Relaxed structures: amorphous Ta38Si30Zr22Y10 oxide

A learned potential made each cell by melting and quenching, and DFT then relaxed it at 0 K.

A cell of the glass, with its volume free (O71Si10Ta13Y3Zr7), relaxed in r2SCAN+rVV10:
104
Lattice="11.3364 0 0 0 11.3364 0 0 0 11.3364" pbc="T T T"
O 0.938 4.098 0.097
O 10.316 7.961 0.339
O 8.866 10.504 0.287
O 2.921 5.833 0.368
Zr 6.768 10.636 0.366
O 6.279 3.44 0.509
O 4.296 8.182 0.52
O 3.518 3.309 0.636
O 7.119 8.521 0.628
Si 2.353 4.393 0.888
O 5.976 6.268 1.04
O 9.312 4.515 1.12
Ta 7.243 4.91 1.086
Si 3.141 7.255 1.133
O 9.844 1.582 1.398
O 1.659 7.861 1.36
O 2.789 11.294 1.491
O 7.391 0.624 1.692
Ta 11.315 8.616 1.713
O 10.944 10.386 1.651
O 5.76 10.063 2.087
Zr 5.652 8.092 2.251
Ta 9.252 0.108 2.443
O 1.92 4.459 2.431
O 3.732 7.053 2.651
O 7.507 4.575 2.918
O 7.457 7.319 3.065
O 10.26 7.746 3.083
Si 2.631 11.18 3.079
Y 9.294 3.234 3.208
O 8.585 9.721 3.297
O 1.61 9.871 3.395
Y 6.21 0.637 3.546
O 0.092 2.791 3.482
Si 8.717 8.155 3.639
O 8.395 1.282 3.742
O 10.675 0.282 3.847
O 2.052 1.162 3.78
O 4.003 10.833 3.925
Ta 1.171 4.356 4.191
O 10.665 5.064 4.24
O 5.342 2.479 4.335
O 5.222 5.498 4.407
O 5.174 8.174 4.416
O 1.43 6.406 4.457
Zr 3.519 6.681 4.686
Ta 0.397 1.43 4.846
O 3.034 4.621 4.843
Y 7.327 5.569 4.929
Si 1.435 9.495 4.98
O 8.859 7.404 5.124
O 8.489 3.663 5.259
Zr 10.895 6.843 5.266
O 0.097 8.75 5.332
O 6.289 10.656 5.26
Ta 4.772 3.812 5.445
O 2.804 8.712 5.38
Ta 4.749 9.726 5.442
O 1.21 3.107 5.657
O 1.343 10.984 5.769
O 10.242 1.864 6.055
O 6.188 4.398 6.452
Si 9.08 2.893 6.558
O 3.791 6.377 6.784
O 3.741 10.984 6.797
O 3.74 2.947 6.898
O 0.034 6.062 7.018
O 5.122 8.927 7.231
Si 2.176 11.053 7.229
O 8.011 2.144 7.529
O 9.683 4.1 7.475
O 1.712 1.139 7.807
O 1.618 9.72 7.908
Si 10.949 4.896 8.03
O 6.132 0.428 8.093
Ta 2.455 2.883 8.213
O 0.836 3.861 8.337
Ta 5.053 10.312 8.523
Ta 3.703 6.329 8.598
Si 7.066 1.628 8.719
O 3.304 4.576 9.023
O 11.179 8.162 9.004
O 5.943 2.726 9.245
O 2.427 7.575 9.182
Si 1.305 8.783 9.193
O 8.071 8.051 9.333
O 10.114 10.781 9.313
O 5.352 6.716 9.373
O 3.492 10.753 9.405
O 10.537 5.515 9.506
O 3.211 2.034 9.767
O 5.996 9.546 9.933
O 7.808 1.011 10.02
Zr 9.704 9.016 10.001
O 9.884 2.88 10.127
Ta 6.778 7.386 10.488
O 1.346 9.642 10.574
Zr 9.88 0.856 10.686
O 0.588 1.053 10.758
Ta 4.879 2.512 10.817
O 7.86 5.828 10.769
Zr 2.236 0.117 10.913
Ta 10.473 4.345 10.964
O 5.157 0.8 11.319

A cell of the glass, with its volume free (O68Si9Ta12Y4Zr7), relaxed in r2SCAN+rVV10:
100
Lattice="10.9599 0 0 0 10.9599 0 0 0 10.9599" pbc="T T T"
O 2.759 6.513 0.098
O 5.858 10.061 0.085
Ta 9.599 5.469 0.212
O 9.76 3.285 0.28
O 2.107 10.401 0.285
O 7.741 4.952 0.799
Ta 6.557 6.62 0.88
O 9.518 9.165 0.942
O 8.525 0.621 0.986
O 2.989 4.278 1.405
O 6.017 1.249 1.456
O 5.127 7.891 1.453
Zr 6.592 3.398 1.564
Si 5.486 9.451 1.576
O 1.681 8.442 1.844
O 10.342 5.234 1.962
Y 10 1.738 2.07
O 5.589 5.341 2.076
O 7.663 7.333 2.118
O 4.164 10.318 2.116
Ta 2.114 10.286 2.367
O 0.717 0.476 2.463
O 6.676 9.799 2.572
O 4.897 3.072 2.785
Zr 8.591 9.051 2.778
Ta 4.806 1.181 2.93
O 8.016 2.799 2.888
Zr 3.806 5.136 3.018
O 0.716 3.303 3.184
O 2.936 1.167 3.347
O 10.351 7.978 3.323
Si 10.886 4.72 3.393
O 9.338 10.814 3.502
O 1.061 5.782 3.875
O 3.212 7.114 3.92
Ta 0.997 7.752 4.076
O 1.79 9.529 4.068
O 9.592 4.437 4.388
O 5.471 0.752 4.559
O 10.247 1.832 4.699
Zr 1.374 2.048 4.731
O 8.112 8.554 4.718
O 3.906 4.284 4.826
Ta 8.287 3.062 4.888
Si 9.419 0.411 4.994
O 6.486 3.658 5.044
O 5.553 7.222 4.993
Si 4.055 7.843 5.134
O 4.224 9.457 5.105
O 7.985 1.159 5.384
Si 5.03 3.684 5.836
O 2.295 0.616 5.881
O 0.493 7.913 5.891
Ta 4.093 0.232 5.984
Ta 7.047 7.875 6.033
O 1.576 3.13 6.302
O 9.904 10.626 6.295
O 4.666 2.207 6.496
O 3.251 7.51 6.519
O 7.981 6.378 6.572
O 8.576 3.251 6.753
O 10.719 5.724 6.968
O 7.018 9.474 7.086
O 5.234 4.533 7.197
Si 0.061 7.26 7.335
Zr 9.007 4.977 7.622
O 5.643 7.439 7.603
O 4.295 10.594 7.646
Y 8.313 0.161 7.679
Si 2.973 7.354 8.105
O 9.821 7.926 8.221
Zr 1.733 2.767 8.305
O 1.361 7.326 8.35
O 10.697 2.674 8.603
O 3.583 5.914 8.635
Y 5.619 2.786 8.742
O 7.187 4.836 8.744
Ta 5.646 5.9 8.703
O 6.354 0.688 8.875
O 1.756 0.828 8.915
Y 5.567 9.335 8.902
O 3.368 8.487 9.211
O 3.562 3.025 9.323
O 9.815 5.026 9.426
O 8.69 1.446 9.491
O 8.117 9.832 9.639
O 1.472 4.284 9.714
O 0.256 9.629 9.783
Si 10.007 2.256 9.991
Si 1.065 0.067 10.136
O 6.018 7.278 10.06
Ta 9.47 8.571 10.149
O 5.118 4.818 10.343
Ta 3.097 4.725 10.502
O 6.724 2.608 10.648
O 8.387 7.008 10.657
Ta 7.155 0.672 10.758
O 0.037 1.169 10.813
O 10.877 7.076 10.826
Zr 1.707 8.115 10.774

A cell of the glass, with its volume free (O66Si10Ta11Y3Zr7), relaxed in r2SCAN+rVV10:
97
Lattice="10.8556 0 0 0 10.8556 0 0 0 10.8556" pbc="T T T"
O 2.582 9.127 0.002
Ta 3.434 0.007 0.11
O 1.915 3.579 0.26
O 6.054 6.402 0.292
O 8.134 9.095 0.407
O 5.359 3.831 0.473
O 10.237 7.217 0.579
Y 4.218 7.615 0.578
O 7.123 0.546 0.67
O 2.179 6.338 0.702
O 0.155 1.698 0.886
O 4.873 9.866 0.898
Ta 7.013 4.936 1.019
Si 1.735 4.874 1.241
Zr 1.139 8.272 1.181
O 2.402 0.615 1.581
O 0.252 9.986 1.64
Zr 5.852 2.006 1.652
O 0.152 4.941 1.675
Si 10.029 6.23 1.887
Zr 6.794 9.641 1.894
Si 0.79 0.63 1.953
O 7.305 3.261 1.973
O 8.475 5.82 2.003
O 2.709 4.596 2.509
O 5.779 7.817 2.459
O 2.779 8.207 2.493
O 5.349 5.212 2.771
O 4.456 2.641 2.98
O 10.754 7.25 2.957
O 5.81 0.43 3.075
Si 4.07 4.164 3.233
O 0.576 1.028 3.503
O 7.875 9.334 3.483
Si 5.663 6.629 3.571
O 3.064 10.557 4.115
Zr 3.162 8.496 4.396
O 7.029 6.527 4.474
O 4.503 6.966 4.592
Ta 4.705 0.468 4.807
O 3.882 4.441 4.797
O 10.08 5.468 4.933
O 2.058 6.643 4.914
O 1.114 9.139 4.874
O 5.213 9.467 4.916
Zr 0.055 7.341 5.064
Zr 1.169 0.311 5.244
Zr 7.265 8.662 5.23
O 7.379 3.916 5.344
O 5.711 1.976 5.48
Si 2.847 5.382 5.6
Ta 8.354 5.526 5.643
O 8.961 7.615 5.724
O 3.01 1.358 5.766
O 1.631 4.369 5.999
O 10.148 0.277 6.189
O 7.448 10.35 6.227
Si 6.683 2.863 6.382
O 4.644 0.139 6.897
O 3.592 5.795 6.978
O 7.912 1.993 7.069
O 9.902 3.979 7.093
O 0.738 7.533 7.125
O 6.339 8.013 7.113
O 1.191 1.842 7.171
O 3.528 8.582 7.165
Ta 8.75 0.159 7.361
O 7.911 5.523 7.406
O 1.67 10.289 7.412
Ta 0.787 3.632 7.505
Ta 2.953 0.921 7.715
O 6.034 3.596 7.725
Ta 5.174 9.281 7.912
Ta 1.755 8.509 8.24
O 3.655 2.57 8.432
O 9.205 9.464 8.354
Si 3.132 5.674 8.522
O 1.811 4.775 8.659
Y 8.673 3.303 8.803
Y 6.506 6.43 8.857
O 6.609 10.521 8.875
O 3.773 10.515 9.04
O 2.784 7.116 9.145
O 8.814 0.977 9.296
O 4.462 5.095 9.287
O 0.002 2.992 9.383
O 8.504 7.035 9.353
O 5.171 8.204 9.444
Ta 5.078 3.187 9.487
O 6.765 2.233 9.687
O 0.478 8.645 9.741
O 1.957 1.184 9.828
Si 7.303 0.691 9.906
Ta 9.35 8.444 9.996
O 7.743 4.649 10.211
Si 1.006 2.35 10.511
O 4.576 1.615 10.767

A cell of the glass, with its volume free (O69Si9Ta13Y3Zr7), relaxed in r2SCAN+rVV10:
101
Lattice="11.0032 0 0 0 11.0032 0 0 0 11.0032" pbc="T T T"
O 6.946 0.134 0.063
O 1.017 10.976 0.248
Si 10.938 7.159 0.364
O 0.153 8.774 0.434
O 3.85 6.966 0.859
O 9.541 6.921 1.038
O 3.935 9.663 0.994
O 0.986 6.084 1.103
O 8.073 2.892 1.168
O 1.038 3.357 1.21
O 7.226 8.745 1.182
O 9.354 0.243 1.31
O 3.006 1.408 1.333
Ta 7.511 1.082 1.654
O 3.723 4.512 1.743
O 7.421 5.574 1.73
Ta 10.857 10.244 1.717
O 5.767 2.23 1.925
Si 0.475 4.677 1.918
Si 8.291 4.246 2.039
O 9.9 4.559 2.108
Zr 8.101 7.361 2.316
Ta 4.042 2.55 2.393
Zr 2.786 6.475 2.726
O 2.235 8.323 2.736
Zr 3.088 10.193 2.664
O 9.9 8.937 2.883
O 1.155 10.844 2.873
O 6.525 10.936 2.881
O 8.507 1.418 3.343
O 1.193 5.132 3.326
O 4.037 0.847 3.599
O 7.948 4.009 3.631
O 6.684 7.609 3.9
O 4.583 9.334 4.021
O 3.504 3.339 4.052
O 4.148 6.732 4.097
O 9.094 6.918 4.251
Si 5.197 7.889 4.514
Ta 5.672 0.139 4.589
O 1.377 1.8 4.818
Ta 8.245 2.55 4.782
Ta 10.217 8.568 4.792
O 6.294 1.846 4.873
O 10.716 10.37 5.036
O 10.098 2.988 5.141
Si 2.512 2.891 5.235
O 0.606 7.481 5.151
Y 0.019 5.289 5.36
O 6.411 5.312 5.523
O 7.077 10.302 5.593
Zr 7.678 6.826 5.797
Ta 10.927 1.09 5.901
O 1.787 4.161 5.894
O 8.909 1.003 5.962
O 5.648 7.946 6.098
O 8.923 8.63 6.295
O 4.533 10.728 6.36
O 3.412 2.308 6.5
O 7.484 3.21 6.601
O 9.192 5.741 6.636
O 1.504 0.079 6.771
Ta 8.226 10.437 7.119
Ta 5.91 4.546 7.161
O 0.237 2.336 7.375
O 4.155 4.809 7.39
Ta 3.076 0.633 7.484
O 0.936 5.888 7.568
O 3.315 7.811 7.561
Zr 4.887 9.076 7.748
O 10.045 10.863 7.68
O 6.737 6.032 8.043
O 7.383 0.896 8.099
Si 7.542 2.478 8.081
Y 2.272 3.994 8.097
O 6.906 9.437 8.235
O 0.695 8.862 8.273
Ta 1.798 7.364 8.549
O 9.012 2.918 8.624
O 6.257 3.27 8.658
Y 9.92 5.383 8.684
O 3.727 10.401 8.729
Si 10.543 2.476 8.815
O 2.351 1.711 8.913
O 0.349 3.738 9.456
Zr 10.862 10.169 9.519
O 2.731 5.802 9.567
Si 7.077 5.951 9.715
O 10.778 1.285 9.83
O 0.06 6.824 9.81
O 8.985 9.68 9.868
O 8.297 4.996 9.976
O 7.55 7.443 9.974
O 5.178 8.581 9.981
O 2.493 8.313 10.148
O 5.652 5.44 10.328
O 3.301 3.421 10.395
Ta 7.172 9.303 10.39
Zr 1.664 1.976 10.866
Ta 3.908 5.111 10.872
Si 3.859 8.423 10.978

A cell of the glass, with its volume free (O66Si10Ta11Y3Zr7), relaxed in r2SCAN+rVV10:
97
Lattice="11.0769 0 0 0 11.0769 0 0 0 11.0769" pbc="T T T"
O 1.99 8.782 0.123
O 3.332 4.091 0.341
O 10.952 10.692 0.628
O 4.98 0.419 0.694
Zr 10.273 5.644 0.991
O 4.648 8.627 0.986
O 1.187 1.733 1.093
O 5.75 3.629 1.314
O 10.481 7.838 1.282
O 3.173 6.601 1.413
O 8.801 4.231 1.469
Si 4.149 3.557 1.618
O 7.849 10.181 1.708
Ta 2.927 8.57 1.765
Si 4.027 0.539 1.988
O 2.656 10.662 1.953
O 3.692 2.094 2.133
O 0.924 4.872 2.06
Ta 0.544 0.473 2.346
Ta 7.28 4.083 2.411
O 6.754 5.964 2.517
O 9.968 1.308 2.869
O 7.485 2.174 2.853
O 3.807 4.492 2.912
Ta 2.294 5.647 2.924
O 1.536 7.542 2.883
O 9.701 6.276 3.059
O 0.102 9.826 3.136
Si 7.747 9.725 3.218
O 4.872 0.033 3.271
Ta 10.702 7.978 3.324
O 3.761 8.691 3.547
Si 8.572 1.367 3.703
O 8.752 8.507 3.661
O 6.361 9.021 3.748
O 1.477 1.066 4.012
Zr 7.733 6.635 4.049
Si 4.899 9.689 4.06
O 8.102 10.976 4.177
O 7.866 4.517 4.274
O 2.059 5.488 4.79
O 10.884 4.055 5.049
O 0.026 7.571 5.096
O 8.645 2.072 5.196
O 4.642 10.111 5.604
O 6.498 6.866 5.673
Ta 1.654 1.365 5.837
Si 1.098 4.682 5.81
Zr 9.144 4.125 5.965
O 6.278 1.039 6.086
O 3.652 1.575 6.157
O 8.844 6.199 6.159
Si 4.817 0.45 6.391
O 10.963 1.545 6.398
O 1.967 3.385 6.367
Si 7.743 1.532 6.529
O 1.7 10.812 6.74
O 10.357 9.311 6.786
Si 7.474 6.786 6.943
O 0.61 5.684 6.951
Ta 0.085 7.55 7.083
O 7.586 3.029 7.154
O 4.741 3.999 7.341
O 8.6 0.501 7.38
Zr 10.556 11.027 7.599
O 7.784 8.174 7.721
O 9.926 3.975 7.829
O 1.71 8.008 7.758
O 4.58 0.042 7.921
Ta 3.236 3.172 8.027
O 7.258 5.855 8.283
Y 2.793 9.73 8.447
O 1.768 1.93 8.625
Y 6.35 3.883 8.761
O 10.218 7.466 8.767
O 2.574 4.645 8.875
O 0.626 10.191 9.212
O 4.616 2.316 9.313
Ta 9.767 3.19 9.495
Ta 8.246 7.565 9.531
O 10.201 1.302 9.57
O 4.81 9.483 9.632
Ta 5.036 0.447 9.866
O 6.877 0.474 9.858
O 8.028 3.199 10.035
O 4.114 6.987 9.958
O 2.985 0.144 10.115
O 9.061 9.168 10.213
Zr 1.191 0.895 10.334
O 6.613 7.772 10.469
Si 5.055 8.173 10.541
Zr 2.624 5.767 10.554
O 8.922 6.228 10.65
Zr 0.068 8.499 10.563
O 10.801 4.024 10.743
O 0.761 6.487 10.704
Y 8.647 0.031 11.072

A cell of the glass, with its volume free (O69Si9Ta13Y3Zr7), relaxed in r2SCAN+rVV10:
101
Lattice="11.1386 0 0 0 11.1386 0 0 0 11.1386" pbc="T T T"
Si 5.729 2.357 0.112
Ta 8.857 3.509 0.314
O 3.413 10.561 0.546
O 4.357 2.389 0.965
O 6.907 2.94 1.066
Ta 2.978 1.118 1.183
O 5.664 7.594 1.197
O 10.107 2.413 1.415
Ta 3.488 8.294 1.469
Si 0.106 8.617 1.525
O 8.32 0.118 1.735
O 1.664 8.566 1.911
O 10.66 10.055 1.875
O 1.416 1.753 1.998
O 8.604 4.436 1.984
O 5.832 5.135 2.061
O 3.37 6.574 2.134
Si 6.134 6.685 2.448
O 10.37 7.434 2.359
Si 0.021 2.239 2.585
O 7.725 6.791 2.684
O 4.397 9.289 2.799
O 3.561 0.694 3.037
Ta 7.065 3.779 3.056
Si 8.983 7.576 3.294
Ta 9.445 10.756 3.311
O 6.215 2.067 3.415
O 8.566 9.092 3.352
O 10.727 1.104 3.707
O 3.662 3.296 3.652
O 0.252 3.422 3.684
Zr 3.79 5.281 3.782
O 5.31 7.056 3.843
Ta 4.56 1.736 4.219
O 8.426 3.454 4.446
O 6.072 4.625 4.408
O 8.23 0.291 4.515
Y 10.902 5.419 4.46
O 1.908 5.572 4.477
Ta 4.726 9.196 4.662
O 10.832 9.744 4.695
O 9.278 6.956 4.772
O 6.555 9.011 5.081
O 2.696 9.259 5.089
O 5.085 11.019 5.074
Zr 0.269 2.269 5.536
O 4.026 5.48 5.798
Y 6.087 6.259 5.911
Ta 1.11 9.871 5.868
O 1.336 0.54 5.983
O 4.309 2.138 6.083
Zr 7.127 10.752 6.094
O 0.39 6.777 6.192
Ta 8.356 2.935 6.333
O 1.973 3.276 6.331
O 10.607 4.063 6.283
O 4.61 8.049 6.275
O 9.764 1.616 6.364
O 7.02 1.716 6.508
O 7.44 4.671 6.709
Zr 2.152 5.63 6.657
Zr 9.809 7.65 6.866
O 8.559 9.496 6.869
Si 3.216 2.613 7.143
O 7.698 7.106 7.28
O 0.253 9.146 7.483
Si 3.913 8.249 7.73
O 2.896 7.03 7.89
O 6.307 10.399 7.959
O 3.692 3.882 8.065
O 3.35 9.698 8.084
O 2.849 1.402 8.166
O 8.849 3.494 8.221
O 9.731 5.883 8.166
O 1.187 5.025 8.361
Ta 10.776 4.085 8.549
O 5.786 5.391 8.486
Ta 7.877 5.383 8.522
O 0.424 2.31 8.602
Zr 7.448 8.783 8.569
O 5.285 8.114 8.712
O 9.515 8.31 8.873
Si 1.567 1.313 9.188
Si 4.748 4.33 9.195
O 0.971 10.946 9.305
Ta 10.864 9.502 9.479
Y 4.716 10.266 9.713
O 5.493 3.016 9.789
O 7.363 6.988 9.764
O 9.499 10.587 10.116
O 7.775 4.606 10.287
O 10.368 4.168 10.404
O 4.224 5.243 10.416
Zr 5.428 6.838 10.384
O 6.977 9.664 10.44
O 8.448 1.833 10.522
O 2.183 1.675 10.625
O 3.869 8.222 10.742
O 6.028 0.779 10.914
O 0.124 8.469 11.012
Ta 7.929 0.106 11.077
